Relaxed point defects in InSeS (P21/c)

Each is one defect in a periodic cell, named by the atoms that it adds and removes. Nearby atoms may have rearranged, and its site needn't be the most stable one. Unless it was free, the lattice is the bulk crystal's, which may come from another functional.

Cd in place of one In atom (CdIn15S16Se16, charge -1), relaxed in r2SCAN+rVV10:
48
Lattice="0.2276 -8.5761 -6.6866 -0.2276 -8.5761 6.6866 -10.5756 0 -6.7206" pbc="T T T"
Cd -10.265 -7.839 -11.77
S -9.601 -7.178 -9.402
In -10.346 -13.475 -8.409
In -5.27 -9.265 -8.35
In -10.356 -4.981 -8.399
S -6.099 -11.507 -7.282
Se -7.055 -7.757 -6.959
Se -1.682 -7.756 -7.024
Se -3.297 -9.409 -6.478
Se -8.695 -9.406 -6.447
S -9.592 -14.164 -6.171
S -4.255 -5.663 -6.128
S -9.66 -5.643 -6.089
In -10.48 -7.894 -5.07
In -5.064 -7.909 -5.076
In -5.384 -12.217 -5
In -5.372 -3.635 -4.998
S -6.144 -9.964 -3.958
S -6.165 -1.384 -3.966
S -0.747 -9.984 -3.936
Se -7.18 -13.707 -3.604
Se -1.775 -13.718 -3.561
Se -7.175 -5.12 -3.608
Se -1.765 -5.13 -3.617
Se -8.789 -12.033 -3.096
Se -3.395 -12.039 -3.104
Se -3.385 -3.459 -3.117
Se -8.785 -3.43 -3.14
S -4.449 -15.775 -2.796
S -9.837 -7.172 -2.776
S -4.407 -7.202 -2.771
In -5.186 -13.532 -1.727
In -5.489 -9.261 -1.657
In -0.092 -9.25 -1.662
In -5.189 -4.946 -1.725
S -6.292 -11.511 -0.599
S -0.933 -11.46 -0.567
S -0.928 -2.957 -0.588
Se -7.301 -7.775 -0.328
Se -1.881 -7.747 -0.253
Se -8.917 -9.435 0.197
Se -3.524 -9.391 0.264
S -4.476 -5.653 0.556
In -5.353 -7.886 1.594
In -0.173 -12.214 1.694
In -0.236 -3.614 1.716
S -0.945 -9.965 2.764
In -0.312 -9.249 5.083

Cd in place of one In atom (CdIn15S16Se16, charge +1), loosely relaxed in r2SCAN+rVV10:
48
Lattice="0.2276 -8.5761 -6.6866 -0.2276 -8.5761 6.6866 -10.5756 0 -6.7206" pbc="T T T"
S -9.823 -7.526 -9.918
In -10.347 -13.348 -8.45
In -5.206 -9.329 -8.327
S -6.183 -11.526 -7.34
Se -7.116 -7.849 -7.076
Se -3.244 -9.336 -6.387
S -9.111 -13.722 -6.324
S -9.558 -5.792 -6.271
Se -8.689 -9.407 -6.159
S -4.199 -5.64 -6.114
Cd -10.317 -15.865 -5.714
In -5.127 -7.852 -5.128
In -5.526 -12.282 -5.046
In -5.345 -3.629 -5.011
In -10.532 -7.808 -4.926
S -6.138 -9.994 -3.987
S -6.103 -1.397 -3.951
Se -7.255 -5.053 -3.685
Se -1.747 -13.608 -3.649
Se -1.764 -5.263 -3.583
Se -7.169 -13.824 -3.437
S -0.234 -9.377 -3.351
Se -3.394 -11.921 -3.304
Se -8.853 -3.256 -3.278
Se -3.362 -3.509 -3.109
Se -8.833 -12.2 -2.937
S -4.465 -15.743 -2.777
S -4.504 -7.181 -2.804
S -9.913 -7.095 -2.677
In -5.265 -4.944 -1.755
In -5.06 -13.451 -1.717
In -5.494 -9.265 -1.689
In 0.013 -4.992 -1.656
In -0.299 -9.701 -0.968
Se -1.891 -16.359 -0.584
S -6.245 -11.482 -0.614
S -1.048 -2.969 -0.473
S -1.4 -11.825 -0.402
Se -7.313 -7.805 -0.347
Se -1.881 -7.723 -0.123
Se -8.951 -9.432 0.217
Se -3.572 -9.353 0.303
S -4.548 -5.664 0.538
In -5.396 -7.859 1.623
In -0.065 -3.844 1.584
In -0.133 -12.306 1.764
S -0.872 -10.044 2.754
In -0.254 -9.4 5.067

Cd in place of one In atom (CdIn15S16Se16, charge +3), loosely relaxed in r2SCAN+rVV10:
48
Lattice="0.2276 -8.5761 -6.6866 -0.2276 -8.5761 6.6866 -10.5756 0 -6.7206" pbc="T T T"
S -9.625 -6.88 -9.895
In -10.308 -13.55 -8.785
In -5.39 -9.413 -8.374
In -10.464 -4.69 -8.36
S -6.233 -11.627 -7.353
Se -7.17 -7.817 -7.151
Se -1.727 -7.678 -7.206
Se -3.375 -9.284 -6.569
Se -8.731 -9.381 -6.265
S -9.582 -5.615 -6.255
S -3.978 -5.594 -5.907
In -5.167 -7.806 -5.182
In -5.347 -12.204 -5.092
Cd -0.082 -8.194 -5.143
In -10.565 -7.721 -5.117
In -5.329 -3.595 -5.03
S -8.44 -14.821 -4.561
S -6.114 -10 -4.098
S -6.102 -1.329 -4.064
Se -1.756 -13.726 -3.803
S -0.715 -10.115 -3.681
Se -7.145 -5.119 -3.745
Se -1.779 -5.1 -3.477
Se -7.272 -13.487 -3.28
Se -8.712 -3.39 -3.265
Se -3.302 -12.018 -3.231
Se -8.971 -11.692 -3.077
Se -3.442 -3.442 -3.004
S -5.184 -15.5 -2.786
S -9.717 -7.181 -2.761
S -4.467 -7.236 -2.844
In -5.483 -9.353 -1.779
In -5.235 -5.03 -1.772
In -4.581 -13.463 -1.488
In -0.088 -9.743 -1.369
S -6.217 -11.655 -0.751
Se -1.811 -7.87 -0.477
Se -7.302 -7.85 -0.477
S -1.109 -2.803 -0.485
S -0.852 -12.052 -0.418
Se -3.512 -9.419 0.141
Se -8.985 -9.4 0.168
S -4.464 -5.662 0.544
In -5.367 -7.836 1.488
In -0.101 -3.575 1.617
In -0.433 -11.897 1.993
S -1.284 -9.681 2.739
In -0.342 -9.27 5.028

Cd in place of one In atom (CdIn15S16Se16, atomic moments summing to 0.7 μB), relaxed in r2SCAN+rVV10:
48
Lattice="0.2276 -8.5761 -6.6866 -0.2276 -8.5761 6.6866 -10.5756 0 -6.7206" pbc="T T T"
Cd -10.274 -7.84 -11.75
S -9.553 -7.206 -9.4
In -10.362 -13.519 -8.419
In -10.357 -4.995 -8.398
In -5.271 -9.251 -8.345
S -6.079 -11.498 -7.292
Se -1.681 -7.763 -7.014
Se -7.051 -7.749 -6.953
Se -3.282 -9.408 -6.454
Se -8.677 -9.403 -6.424
S -9.67 -14.207 -6.14
S -9.645 -5.65 -6.093
S -4.251 -5.649 -6.128
In -10.467 -7.888 -5.056
In -5.067 -7.894 -5.068
In -5.389 -12.213 -5.01
In -5.372 -3.626 -4.999
S -6.136 -9.963 -3.954
S -6.158 -1.371 -3.963
S -0.786 -9.931 -3.936
Se -7.174 -13.712 -3.613
Se -1.77 -13.694 -3.595
Se -7.181 -5.11 -3.613
Se -1.772 -5.128 -3.605
Se -8.793 -12.047 -3.113
Se -3.384 -12.015 -3.123
Se -3.385 -3.455 -3.107
Se -8.788 -3.435 -3.105
S -4.414 -15.77 -2.775
S -9.812 -7.189 -2.755
S -4.403 -7.199 -2.766
In -5.186 -13.521 -1.724
In -5.473 -9.259 -1.653
In -5.187 -4.949 -1.728
In -0.078 -9.243 -1.624
S -6.31 -11.5 -0.598
S -0.91 -11.485 -0.579
S -0.903 -2.949 -0.576
Se -7.291 -7.765 -0.297
Se -1.873 -7.744 -0.247
Se -8.892 -9.428 0.223
Se -3.504 -9.402 0.256
S -4.483 -5.653 0.558
In -5.319 -7.889 1.609
In -0.206 -12.195 1.715
In -0.198 -3.607 1.715
S -0.963 -9.952 2.769
In -0.297 -9.263 5.088

Cd in place of one In atom (CdIn15S16Se16, charge +2, atomic moments summing to 0.7 μB), loosely relaxed in r2SCAN+rVV10:
48
Lattice="0.2276 -8.5761 -6.6866 -0.2276 -8.5761 6.6866 -10.5756 0 -6.7206" pbc="T T T"
S -9.946 -7.513 -9.978
In -10.349 -13.37 -8.458
In -5.21 -9.358 -8.318
S -6.195 -11.544 -7.33
Se -7.11 -7.855 -7.081
Se -3.24 -9.325 -6.378
S -9.112 -13.724 -6.323
S -9.569 -5.798 -6.321
Se -8.658 -9.397 -6.11
S -4.164 -5.613 -6.126
Cd -10.347 -15.853 -5.82
In -5.111 -7.825 -5.14
In -5.51 -12.293 -5.038
In -5.339 -3.64 -5.024
In -10.541 -7.791 -4.93
S -6.103 -9.984 -4.013
S -6.076 -1.424 -3.953
Se -7.248 -5.076 -3.69
Se -1.759 -13.653 -3.649
Se -1.758 -5.23 -3.595
Se -7.194 -13.812 -3.438
Se -3.374 -11.932 -3.298
S -0.168 -9.351 -3.338
Se -8.834 -3.311 -3.288
Se -3.346 -3.499 -3.1
Se -8.821 -12.14 -2.955
S -4.515 -15.753 -2.763
S -4.523 -7.161 -2.807
S -9.898 -7.106 -2.68
In -5.073 -13.437 -1.724
In -5.505 -9.262 -1.699
In -5.253 -4.939 -1.742
In 0.004 -4.845 -1.645
In -0.26 -9.689 -0.899
Se -1.922 -16.364 -0.653
S -6.26 -11.475 -0.613
S -1.374 -11.812 -0.434
S -1.08 -2.918 -0.427
Se -7.302 -7.794 -0.331
Se -1.876 -7.721 -0.164
Se -8.952 -9.402 0.243
Se -3.571 -9.352 0.264
S -4.531 -5.672 0.537
In -5.38 -7.866 1.62
In -0.08 -3.893 1.586
In -0.113 -12.27 1.743
S -0.885 -10.034 2.745
In -0.244 -9.407 5.057

One In vacancy (In23S24Se24, net moment 1 μB), relaxed in r2SCAN+rVV10:
71
Lattice="5.6292 -8.5761 -6.6696 5.6292 8.5761 -6.6696 -6.3121 0 26.7295" pbc="T T T"
Se 9.133 0.793 -6.932
Se 7.479 -0.847 -6.452
S 6.511 -5.696 -6.087
S 6.47 2.905 -6.05
In 5.519 -3.61 -5.07
In 5.685 0.616 -5.039
In 5.613 5.027 -4.833
S 4.649 -1.423 -3.934
Se 3.666 -5.132 -3.755
Se 3.65 3.532 -3.766
S 4.502 7.298 -3.834
S 6.56 1.309 -2.82
In 5.488 -4.841 -1.741
In 5.269 -0.586 -1.627
In 5.325 3.16 -1.48
S 4.389 -2.837 -0.61
S 4.389 5.46 -0.565
Se 3.728 1.149 -0.361
Se 7.26 -0.796 0.293
In 5.54 0.896 1.548
In 5.128 -3.523 1.682
In 5.306 4.915 1.735
Se 0.037 0.512 2
S 4.369 -1.272 2.637
Se 3.372 -5.048 3.076
Se 3.429 3.421 3.103
Se 1.791 5.085 3.587
Se 1.688 -3.571 3.86
S 6.165 1.387 3.925
S 0.82 1.217 3.955
In 5.031 -0.676 4.949
In -0.382 -0.888 5.22
S 4.314 -2.897 6.115
Se 3.231 0.788 6.364
Se 1.633 -0.844 7.014
S 0.56 2.946 7.189
S 1.078 -5.468 7.348
In 5.276 0.609 8.311
In -0.169 0.714 8.328
S -1.189 -1.436 9.373
S 4.039 -1.356 9.391
Se 3.169 3.436 9.774
Se 3.263 -5.065 10.019
Se 1.518 5.075 10.275
Se 1.593 -3.448 10.51
S 0.534 1.347 10.612
In -0.294 3.604 11.641
In -0.264 -5.001 11.697
In -0.576 -0.736 11.686
In 4.599 -0.518 11.657
S -1.377 -2.949 12.783
Se -2.337 0.782 13.035
Se 2.98 0.84 13.195
Se 1.412 -0.877 13.591
S 0.366 2.888 13.939
S 0.352 -5.708 14.004
In -0.402 0.645 14.979
In -0.702 -3.603 15.089
In -0.667 4.945 15.085
S -1.526 -1.355 16.1
Se 1.307 -3.482 16.947
Se 1.401 5.104 16.892
S 0.387 -7.296 17.323
S 0.337 1.367 17.262
In -0.45 -5.006 18.372
In -0.813 -0.632 18.378
In -0.297 3.664 18.39
S -1.551 -2.895 19.394
S -0.557 5.998 19.599
Se -2.604 0.831 19.793
Se -4.231 -0.861 20.211
